Relaxed structures: bilayer TiNbS4

The layers stand free in vacuum.

One layer alone (1 Nb, 4 S and 1 Ti atoms), relaxed in r2SCAN+rVV10:
6
Lattice="3.3832 0 0 0 5.878 0 0 0 25.92" pbc="T T F"
S 0 1.997 14.435
S 1.692 4.883 14.4
Nb 0 0.016 15.889
Ti 1.692 2.955 15.89
S 0 3.912 17.344
S 1.692 1.026 17.379
